Relaxed structures: Pm-3m PrHg(100) on Pm-3m SrZrO3(100)

5 cells of PrHg(100) on 4 of SrZrO3(100), with [02-1] along [010]; the film is strained by −3.2% and −3.2% in the plane and +5.7% along its normal. The learned potential PET-MAD placed the film on the substrate, for up to three pairs of terminations. DFT then relaxed up to 6 Å on each side of the interface, with the rest of the substrate held and the rest of the film rigid, and the same atoms of each slab alone.

The interface (20 Hg, 60 O, 20 Pr, 20 Sr and 20 Zr atoms), relaxed in r2SCAN+rVV10:
140
Lattice="8.2797 0 0 0 8.2797 0 0 0 50.4" pbc="T T F"
O 2.052 2.053 7.655
O 6.191 2.053 7.655
O 2.052 6.193 7.655
O 6.191 6.193 7.655
Sr 0.012 0.011 7.966
Sr 4.152 0.011 7.966
Sr 0.012 4.151 7.966
Sr 4.152 4.151 7.966
Zr 2.069 2.069 9.68
O 4.137 2.063 9.737
Zr 6.209 2.069 9.68
O 8.277 2.063 9.737
O 2.067 4.137 9.737
O 6.207 4.137 9.737
Zr 2.069 6.209 9.68
O 4.137 6.203 9.737
Zr 6.209 6.209 9.68
O 8.277 6.203 9.737
O 2.067 8.277 9.737
O 6.207 8.277 9.737
O 2.069 2.069 11.812
O 6.209 2.069 11.812
O 2.069 6.209 11.812
O 6.209 6.209 11.812
Sr 0 4.137 11.872
Sr 4.14 4.137 11.872
Sr 0 8.277 11.872
Sr 4.14 8.277 11.872
O 2.07 0 13.868
O 6.21 0 13.868
O 0 2.07 13.868
Zr 2.07 2.07 13.868
O 4.14 2.07 13.868
Zr 6.21 2.07 13.868
O 2.07 4.14 13.868
O 6.21 4.14 13.868
O 0 6.21 13.868
Zr 2.07 6.21 13.868
O 4.14 6.21 13.868
Zr 6.21 6.21 13.868
Sr 0 0 15.937
Sr 4.14 0 15.937
O 2.07 2.07 15.937
O 6.21 2.07 15.937
Sr 0 4.14 15.937
Sr 4.14 4.14 15.937
O 2.07 6.21 15.937
O 6.21 6.21 15.937
O 2.07 0 18.008
O 6.21 0 18.008
O 0 2.07 18.008
Zr 2.07 2.07 18.008
O 4.14 2.07 18.008
Zr 6.21 2.07 18.008
O 2.07 4.14 18.008
O 6.21 4.14 18.008
O 0 6.21 18.008
Zr 2.07 6.21 18.008
O 4.14 6.21 18.008
Zr 6.21 6.21 18.008
Sr 0 0 20.077
Sr 4.14 0 20.077
O 2.07 2.07 20.077
O 6.21 2.07 20.077
Sr 0 4.14 20.077
Sr 4.14 4.14 20.077
O 2.07 6.21 20.077
O 6.21 6.21 20.077
Zr 2.054 2.076 22.117
Zr 6.223 2.081 22.143
O 4.139 2.499 22.093
O 1.628 4.137 22.144
O 6.662 4.141 22.106
Zr 6.216 6.21 22.136
O -0.001 6.651 22.053
O 2.509 8.278 22.109
O 5.775 -0.001 22.164
O 8.278 1.609 22.172
O 4.145 5.769 22.219
Zr 2.069 6.213 22.162
Sr 4.102 0.134 24.105
O 2.184 2.033 24.179
O 6.085 2.168 24.218
Sr 4.153 4.061 24.184
Sr 0.007 4.281 24.183
O 1.857 6.249 24.224
O 6.441 6.152 24.209
Sr 0.039 8.147 24.177
O 4.159 6.796 25.957
O 6.694 0.034 26.214
Zr 1.976 2.083 26.202
O 8.273 2.635 26.162
O 2.517 4.145 26.181
O 1.659 0.062 26.33
O 4.125 1.803 26.281
Zr 6.252 2.04 26.281
Zr 6.141 6.217 26.26
O 5.826 4.177 26.382
Zr 2.124 6.173 26.398
O 8.272 5.895 26.451
Pr 4.014 0.07 28.005
Pr 4.066 3.742 28.143
Pr 8.169 4.134 28.243
Pr 0.01 8.052 28.235
Hg 5.854 6.329 29.347
Hg 6.308 1.774 29.569
Hg 1.812 1.892 29.762
Pr 2.637 6.308 29.96
Hg 5.053 4.045 31.044
Hg 8.147 5.586 30.98
Pr 4.043 1.325 32.103
Pr 7.577 2.833 32.366
Pr 0.939 8.161 32.497
Pr 2.417 4.587 32.635
Pr 5.766 6.574 32.636
Hg 6.635 0.593 34.456
Hg 1.668 2.249 34.456
Hg 4.979 3.905 34.456
Hg 0.012 5.56 34.456
Hg 3.324 7.216 34.456
Pr 4.151 1.421 36.478
Pr 7.463 3.076 36.478
Pr 2.495 4.732 36.478
Pr 5.807 6.388 36.478
Pr 0.84 8.044 36.478
Hg 6.641 0.596 38.58
Hg 1.674 2.252 38.58
Hg 4.986 3.908 38.58
Hg 0.018 5.564 38.58
Hg 3.329 7.22 38.58
Pr 4.155 1.414 40.648
Pr 7.467 3.07 40.648
Pr 2.499 4.726 40.648
Pr 5.811 6.382 40.648
Pr 0.843 8.037 40.648
Hg 6.638 0.587 42.56
Hg 1.67 2.242 42.56
Hg 4.982 3.898 42.56
Hg 0.014 5.554 42.56
Hg 3.326 7.21 42.56

The strained slab of Pm-3m PrHg(100) alone (20 Hg and 20 Pr atoms), relaxed in r2SCAN+rVV10:
40
Lattice="8.2797 0 0 0 8.2797 0 0 0 28" pbc="T T F"
Pr 4.123 1.538 7.291
Pr 7.435 3.194 7.291
Pr 2.468 4.85 7.291
Pr 5.779 6.506 7.291
Pr 0.812 8.162 7.291
Hg 6.607 0.712 9.09
Hg 1.639 2.368 9.09
Hg 4.951 4.023 9.09
Hg 8.263 5.679 9.09
Hg 3.295 7.335 9.09
Pr 4.123 1.54 11.11
Pr 7.435 3.196 11.11
Pr 2.467 4.852 11.11
Pr 5.779 6.508 11.11
Pr 0.811 8.164 11.11
Hg 6.607 0.713 13.057
Hg 1.639 2.369 13.057
Hg 4.951 4.025 13.057
Hg 8.263 5.681 13.057
Hg 3.295 7.337 13.057
Pr 4.123 1.541 15.079
Pr 7.435 3.197 15.079
Pr 2.467 4.853 15.079
Pr 5.779 6.509 15.079
Pr 0.811 8.165 15.079
Hg 6.613 0.716 17.181
Hg 1.645 2.372 17.181
Hg 4.957 4.028 17.181
Hg 8.269 5.684 17.181
Hg 3.301 7.34 17.181
Pr 4.126 1.534 19.249
Pr 7.438 3.19 19.249
Pr 2.47 4.846 19.249
Pr 5.782 6.502 19.249
Pr 0.815 8.158 19.249
Hg 6.609 0.707 21.161
Hg 1.642 2.363 21.161
Hg 4.954 4.019 21.161
Hg 8.265 5.675 21.161
Hg 3.297 7.331 21.161

The interface (20 Hg, 60 O, 20 Pr, 20 Sr and 20 Zr atoms), relaxed in r2SCAN+rVV10:
140
Lattice="8.2797 0 0 0 8.2797 0 0 0 50.4" pbc="T T F"
O 0.002 2.064 7.442
Zr 2.068 2.065 7.428
O 4.141 2.064 7.442
Zr 6.207 2.065 7.428
O 2.075 4.136 7.441
O 6.215 4.136 7.441
O 0.002 6.204 7.442
Zr 2.068 6.205 7.428
O 4.141 6.204 7.442
Zr 6.207 6.205 7.428
O 2.075 8.276 7.441
O 6.215 8.276 7.441
Sr 4.132 4.134 9.262
Sr 8.272 4.134 9.262
Sr 4.132 8.274 9.262
Sr 8.272 8.274 9.262
O 2.075 2.068 9.382
O 6.215 2.068 9.382
O 2.075 6.208 9.382
O 6.215 6.208 9.382
O 0.004 2.07 11.468
Zr 2.071 2.069 11.473
O 4.144 2.07 11.468
Zr 6.21 2.069 11.473
O 2.084 4.139 11.47
O 6.224 4.139 11.47
O 0.004 6.21 11.468
Zr 2.071 6.209 11.473
O 4.144 6.21 11.468
Zr 6.21 6.209 11.473
O 2.084 8.279 11.47
O 6.224 8.279 11.47
Sr 0 0 13.519
Sr 4.14 0 13.519
O 2.07 2.07 13.519
O 6.21 2.07 13.519
Sr 0 4.14 13.519
Sr 4.14 4.14 13.519
O 2.07 6.21 13.519
O 6.21 6.21 13.519
O 2.07 0 15.589
O 6.21 0 15.589
O 0 2.07 15.589
Zr 2.07 2.07 15.589
O 4.14 2.07 15.589
Zr 6.21 2.07 15.589
O 2.07 4.14 15.589
O 6.21 4.14 15.589
O 0 6.21 15.589
Zr 2.07 6.21 15.589
O 4.14 6.21 15.589
Zr 6.21 6.21 15.589
Sr 0 0 17.659
Sr 4.14 0 17.659
O 2.07 2.07 17.659
O 6.21 2.07 17.659
Sr 0 4.14 17.659
Sr 4.14 4.14 17.659
O 2.07 6.21 17.659
O 6.21 6.21 17.659
O 2.07 0 19.729
O 6.21 0 19.729
O 0 2.07 19.729
Zr 2.07 2.07 19.729
O 4.14 2.07 19.729
Zr 6.21 2.07 19.729
O 2.07 4.14 19.729
O 6.21 4.14 19.729
O 0 6.21 19.729
Zr 2.07 6.21 19.729
O 4.14 6.21 19.729
Zr 6.21 6.21 19.729
Sr 8.246 4.138 21.75
Sr 0.09 8.246 21.718
Sr 4.102 8.237 21.739
O 1.895 1.912 21.796
O 6.249 2.327 21.799
Sr 4.262 4.182 21.77
O 6.239 6.059 21.807
O 2.037 6.307 21.804
O 6.607 0.037 23.584
O 4.117 1.676 23.651
O 2.465 4.098 23.679
O 4.16 6.606 23.734
Zr 2.062 2.052 23.846
Zr 6.17 2.088 23.85
O 0.02 5.829 23.899
Zr 2.09 6.176 23.886
Zr 6.221 6.248 23.9
O 8.258 2.4 24.014
O 5.833 4.174 24.025
O 1.717 8.241 23.975
Sr 4.1 0.005 25.639
Sr 8.123 0.174 25.62
Sr 4.033 3.994 25.735
Sr 0.108 4.175 25.806
O 5.896 1.851 25.907
O 2.243 2.096 25.936
O 2.338 5.863 25.931
O 6.233 6.702 25.926
Pr 1.915 1.551 28.298
Pr 5.695 2.143 28.312
Pr 2.431 6.069 28.319
Pr 6.521 6.82 28.338
Pr 8.132 4.006 29.558
Hg 5.189 4.87 30.222
Hg 4.1 8.197 30.185
Hg 7.552 1.034 30.461
Hg 2.764 3.35 30.61
Hg 0.759 6.785 30.804
Pr 5.167 2.355 32.422
Pr 1.749 0.922 32.527
Pr 6.448 7.212 32.523
Pr 3.252 5.784 32.594
Pr 8.259 4.082 32.74
Hg 7.451 1.601 34.548
Hg 2.483 3.256 34.548
Hg 5.795 4.912 34.548
Hg 0.828 6.568 34.548
Hg 4.139 8.224 34.548
Pr 1.656 0.772 36.571
Pr 4.967 2.428 36.571
Pr 0 4.084 36.571
Pr 3.312 5.74 36.571
Pr 6.623 7.396 36.571
Hg 7.457 1.604 38.672
Hg 2.49 3.26 38.672
Hg 5.801 4.916 38.672
Hg 0.834 6.572 38.672
Hg 4.146 8.227 38.672
Pr 1.659 0.766 40.741
Pr 4.971 2.422 40.741
Pr 0.003 4.078 40.741
Pr 3.315 5.734 40.741
Pr 6.627 7.389 40.741
Hg 7.454 1.594 42.653
Hg 2.486 3.25 42.653
Hg 5.798 4.906 42.653
Hg 0.83 6.562 42.653
Hg 4.142 8.218 42.653

The interface (20 Hg, 60 O, 20 Pr, 20 Sr and 20 Zr atoms), relaxed in r2SCAN+rVV10:
140
Lattice="8.2797 0 0 0 8.2797 0 0 0 50.4" pbc="T T F"
O 2.052 2.053 7.442
O 6.191 2.053 7.442
O 2.052 6.193 7.442
O 6.191 6.193 7.442
Sr 0.012 0.011 7.753
Sr 4.152 0.011 7.753
Sr 0.012 4.151 7.753
Sr 4.152 4.151 7.753
Zr 2.069 2.069 9.467
O 4.137 2.063 9.524
Zr 6.209 2.069 9.467
O 8.277 2.063 9.524
O 2.067 4.137 9.524
O 6.207 4.137 9.524
Zr 2.069 6.209 9.467
O 4.137 6.203 9.524
Zr 6.209 6.209 9.467
O 8.277 6.203 9.524
O 2.067 8.277 9.524
O 6.207 8.277 9.524
O 2.069 2.069 11.599
O 6.209 2.069 11.599
O 2.069 6.209 11.599
O 6.209 6.209 11.599
Sr 0 4.137 11.66
Sr 4.14 4.137 11.66
Sr 0 8.277 11.66
Sr 4.14 8.277 11.66
O 2.07 0 13.655
O 6.21 0 13.655
O 0 2.07 13.655
Zr 2.07 2.07 13.655
O 4.14 2.07 13.655
Zr 6.21 2.07 13.655
O 2.07 4.14 13.655
O 6.21 4.14 13.655
O 0 6.21 13.655
Zr 2.07 6.21 13.655
O 4.14 6.21 13.655
Zr 6.21 6.21 13.655
Sr 0 0 15.725
Sr 4.14 0 15.725
O 2.07 2.07 15.725
O 6.21 2.07 15.725
Sr 0 4.14 15.725
Sr 4.14 4.14 15.725
O 2.07 6.21 15.725
O 6.21 6.21 15.725
O 2.07 0 17.795
O 6.21 0 17.795
O 0 2.07 17.795
Zr 2.07 2.07 17.795
O 4.14 2.07 17.795
Zr 6.21 2.07 17.795
O 2.07 4.14 17.795
O 6.21 4.14 17.795
O 0 6.21 17.795
Zr 2.07 6.21 17.795
O 4.14 6.21 17.795
Zr 6.21 6.21 17.795
Sr 0 0 19.865
Sr 4.14 0 19.865
O 2.07 2.07 19.865
O 6.21 2.07 19.865
Sr 0 4.14 19.865
Sr 4.14 4.14 19.865
O 2.07 6.21 19.865
O 6.21 6.21 19.865
O 8.275 1.609 21.773
O 4.144 5.768 21.764
O 2.494 0.002 21.927
Zr 2.049 2.065 21.915
Zr 6.232 2.075 21.915
O 1.648 4.142 21.907
O 6.651 4.141 21.86
Zr 2.092 6.207 21.914
Zr 6.19 6.195 21.915
O 5.802 -0.001 21.987
O 4.141 2.466 22.046
O 0.002 6.593 22.072
Sr 0.014 0.084 24.042
O 1.7 2.103 23.967
O 6.558 2.221 23.988
Sr 0.026 4.156 24.004
Sr 4.105 4.164 24.048
O 5.879 6.049 23.99
O 2.426 6.173 23.969
Sr 4.114 8.209 24.063
O 4.13 2.028 25.588
O 0.003 6.208 25.591
O 6.236 0.003 25.699
O 2.034 0.003 25.754
O 2.094 4.144 25.798
Zr 2.041 2.07 25.943
Zr 6.173 2.06 25.925
Zr 2.083 6.222 25.946
Zr 6.247 6.229 25.93
O 6.165 4.144 26.048
O 8.26 1.992 26.293
O 4.15 6.361 26.262
Hg 7.909 0.794 28.443
Hg 4.465 7.486 28.441
Hg 6.18 4.149 28.577
Hg 2.878 2.547 28.884
Hg 1.21 5.735 28.876
Pr 5.398 1.559 30.497
Pr 6.97 6.723 30.498
Pr 2.047 8.278 30.548
Pr 0.276 3.245 30.576
Pr 3.804 5.039 30.58
Hg 2.85 2.542 32.458
Hg 1.233 5.739 32.464
Hg 7.881 0.836 32.611
Hg 6.183 4.142 32.599
Hg 4.489 7.447 32.615
Pr 2.044 0.001 34.539
Pr 5.356 1.657 34.539
Pr 0.388 3.313 34.539
Pr 3.7 4.969 34.539
Pr 7.011 6.625 34.539
Hg 7.839 0.829 36.561
Hg 2.872 2.485 36.561
Hg 6.184 4.141 36.561
Hg 1.216 5.797 36.561
Hg 4.527 7.453 36.561
Pr 5.356 1.655 38.648
Pr 0.389 3.311 38.648
Pr 3.7 4.967 38.648
Pr 7.012 6.623 38.648
Pr 2.045 8.279 38.648
Hg 7.845 0.825 40.818
Hg 2.877 2.481 40.818
Hg 6.189 4.136 40.818
Hg 1.221 5.792 40.818
Hg 4.533 7.448 40.818
Pr 5.358 1.647 42.772
Pr 0.391 3.303 42.772
Pr 3.702 4.959 42.772
Pr 7.014 6.615 42.772
Pr 2.046 8.271 42.772

The strained slab of Pm-3m PrHg(100) alone (20 Hg and 20 Pr atoms), relaxed in r2SCAN+rVV10:
40
Lattice="8.2797 0 0 0 8.2797 0 0 0 28" pbc="T T F"
Hg 7.841 0.822 6.984
Hg 2.873 2.478 6.984
Hg 6.185 4.134 6.984
Hg 1.217 5.79 6.984
Hg 4.529 7.446 6.984
Pr 5.357 1.65 8.887
Pr 0.389 3.306 8.887
Pr 3.701 4.962 8.887
Pr 7.013 6.617 8.887
Pr 2.045 8.273 8.887
Hg 7.84 0.824 10.902
Hg 2.872 2.48 10.902
Hg 6.184 4.136 10.902
Hg 1.216 5.792 10.902
Hg 4.528 7.448 10.902
Pr 5.356 1.653 12.927
Pr 0.388 3.309 12.927
Pr 3.7 4.965 12.927
Pr 7.011 6.621 12.927
Pr 2.044 8.277 12.927
Hg 7.84 0.825 14.949
Hg 2.872 2.481 14.949
Hg 6.184 4.137 14.949
Hg 1.216 5.793 14.949
Hg 4.528 7.449 14.949
Pr 5.356 1.651 17.035
Pr 0.389 3.307 17.035
Pr 3.701 4.963 17.035
Pr 7.013 6.619 17.035
Pr 2.045 8.274 17.035
Hg 7.845 0.82 19.206
Hg 2.877 2.476 19.206
Hg 6.189 4.132 19.206
Hg 1.221 5.788 19.206
Hg 4.533 7.444 19.206
Pr 5.358 1.643 21.16
Pr 0.391 3.299 21.16
Pr 3.703 4.955 21.16
Pr 7.014 6.611 21.16
Pr 2.047 8.267 21.16
